Relaxed crystal structures

Ti2MoGe6 (C222), relaxed in r2SCAN:
{"group": "C222", "cell": {"a": 4.894, "b": 8.491, "c": 6.704}, "sites": [["Ti", "4k", 0.25, 0.25, 0.6659], ["Mo", "2a", 0, 0, 0], ["Ge", "4g", 0, 0.331, 0], ["Ge", "8l", 0.2425, 0.4184, 0.3317]]}

Y2PdGe6 (Amm2), relaxed in r2SCAN:
{"group": "Amm2", "cell": {"a": 4.091, "b": 4.019, "c": 21.913}, "sites": [["Y", "2b", 0.5, 0, 0.342], ["Y", "2b", 0.5, 0, 0.6784], ["Pd", "2a", 0, 0, 0.1206], ["Ge", "2a", 0, 0, 0.2307], ["Ge", "2a", 0, 0, 0.8004], ["Ge", "2a", 0, 0, 0.4424], ["Ge", "2a", 0, 0, 0.5553], ["Ge", "2b", 0.5, 0, 0.0565], ["Ge", "2b", 0.5, 0, 0.944]]}

Y2PtGe6 (Amm2), relaxed in r2SCAN:
{"group": "Amm2", "cell": {"a": 4.096, "b": 4.041, "c": 21.888}, "sites": [["Y", "2b", 0.5, 0, 0.342], ["Y", "2b", 0.5, 0, 0.6783], ["Pt", "2a", 0, 0, 0.1211], ["Ge", "2a", 0, 0, 0.2313], ["Ge", "2a", 0, 0, 0.8006], ["Ge", "2a", 0, 0, 0.4424], ["Ge", "2a", 0, 0, 0.5555], ["Ge", "2b", 0.5, 0, 0.0564], ["Ge", "2b", 0.5, 0, 0.9437]]}

Y2PtGe6 (Cm), relaxed in r2SCAN:
{"group": "Cm", "cell": {"a": 21.78, "b": 3.993, "c": 4.21, "beta": 89.26}, "sites": [["Y", "2a", 0.342, 0, 0.5], ["Y", "2a", 0.6761, 0, 0.512], ["Pt", "2a", 0.1194, 0, -0.0179], ["Ge", "2a", 0.2301, 0, 0.0135], ["Ge", "2a", 0.8001, 0, 0.0023], ["Ge", "2a", 0.4421, 0, -0.0078], ["Ge", "2a", 0.5534, 0, 0.1042], ["Ge", "2a", 0.0559, 0, 0.5093], ["Ge", "2a", 0.943, 0, 0.5952]]}

La2PtGe6 (Amm2), relaxed in r2SCAN:
{"group": "Amm2", "cell": {"a": 4.249, "b": 4.152, "c": 22.607}, "sites": [["La", "2b", 0.5, 0, 0.339], ["La", "2b", 0.5, 0, 0.6704], ["Pt", "2a", 0, 0, 0.1137], ["Ge", "2a", 0, 0, 0.2234], ["Ge", "2a", 0, 0, 0.7882], ["Ge", "2a", 0, 0, 0.4431], ["Ge", "2a", 0, 0, 0.5523], ["Ge", "2b", 0.5, 0, 0.0536], ["Ge", "2b", 0.5, 0, 0.9448]]}

La2YGe6 (Cmmm), relaxed in r2SCAN:
{"group": "Cmmm", "cell": {"a": 4.085, "b": 23.049, "c": 4.445}, "sites": [["Y", "2a", 0, 0, 0], ["La", "4j", 0, 0.1645, 0.5], ["Ge", "4j", 0, 0.4466, 0.5], ["Ge", "4i", 0, 0.3969, 0], ["Ge", "4i", 0, 0.2832, 0]]}

LaY2Ge6 (P-4m2), relaxed in r2SCAN:
{"group": "P-4m2", "cell": {"a": 4.051, "c": 12.168}, "sites": [["La", "1a", 0, 0, 0], ["Y", "2g", 0, 0.5, 0.3089], ["Ge", "2f", 0.5, 0.5, 0.112], ["Ge", "2g", 0, 0.5, 0.7635], ["Ge", "1c", 0.5, 0.5, 0.5], ["Ge", "1d", 0, 0, 0.5]]}

La2YGe6 (Pmm2), relaxed in r2SCAN:
{"group": "Pmm2", "cell": {"a": 4.142, "b": 4.113, "c": 12.259}, "sites": [["La", "1a", 0, 0, 0], ["Y", "1b", 0, 0.5, 0.2919], ["La", "1c", 0.5, 0, 0.6827], ["Ge", "1d", 0.5, 0.5, 0.1044], ["Ge", "1d", 0.5, 0.5, 0.8969], ["Ge", "1c", 0.5, 0, 0.2302], ["Ge", "1b", 0, 0.5, 0.7819], ["Ge", "1d", 0.5, 0.5, 0.4785], ["Ge", "1a", 0, 0, 0.4826]]}

YGe2 (P6/mmm), relaxed in r2SCAN:
{"group": "P6/mmm", "cell": {"a": 4.368, "c": 3.919}, "sites": [["Y", "1a", 0, 0, 0], ["Ge", "2d", "1/3", "2/3", 0.5]]}

La2YGe6 (Amm2), relaxed in r2SCAN:
{"group": "Amm2", "cell": {"a": 4.091, "b": 4.236, "c": 24.152}, "sites": [["La", "2a", 0, 0, 0], ["La", "2b", 0.5, 0, 0.1714], ["Y", "2b", 0.5, 0, 0.8343], ["Ge", "2b", 0.5, 0, 0.4446], ["Ge", "2b", 0.5, 0, 0.5564], ["Ge", "2a", 0, 0, 0.3844], ["Ge", "2a", 0, 0, 0.6175], ["Ge", "2a", 0, 0, 0.2824], ["Ge", "2a", 0, 0, 0.7274]]}

LaY2Ge6 (Immm), relaxed in r2SCAN:
{"group": "Immm", "cell": {"a": 4.153, "b": 3.971, "c": 24.252}, "sites": [["La", "2a", 0, 0, 0], ["Y", "4j", 0.5, 0, 0.3459], ["Ge", "4i", 0, 0, 0.4439], ["Ge", "4j", 0.5, 0, 0.1199], ["Ge", "4i", 0, 0, 0.2524]]}

LaY2Ge6 (Imma), relaxed in r2SCAN:
{"group": "Imma", "cell": {"a": 4.134, "b": 3.995, "c": 48.346}, "sites": [["La", "4e", 0, 0.25, 0.7927], ["Y", "4e", 0, 0.25, 0.5349], ["Y", "4e", 0, 0.25, 0.1308], ["Ge", "4e", 0, 0.25, 0.0166], ["Ge", "4e", 0, 0.25, 0.9181], ["Ge", "4e", 0, 0.25, 0.416], ["Ge", "4e", 0, 0.25, 0.6476], ["Ge", "4e", 0, 0.25, 0.3203], ["Ge", "4e", 0, 0.25, 0.2645]]}

LaY2Ge6 (P42/nmc), relaxed in r2SCAN:
{"group": "P4_2/nmc", "origin": 1, "cell": {"a": 4.052, "c": 24.32}, "sites": [["La", "2a", 0, 0, 0], ["Y", "4d", 0, 0.5, 0.1545], ["Ge", "4c", 0, 0, 0.4441], ["Ge", "4d", 0, 0.5, 0.8817], ["Ge", "4c", 0, 0, 0.2511]]}
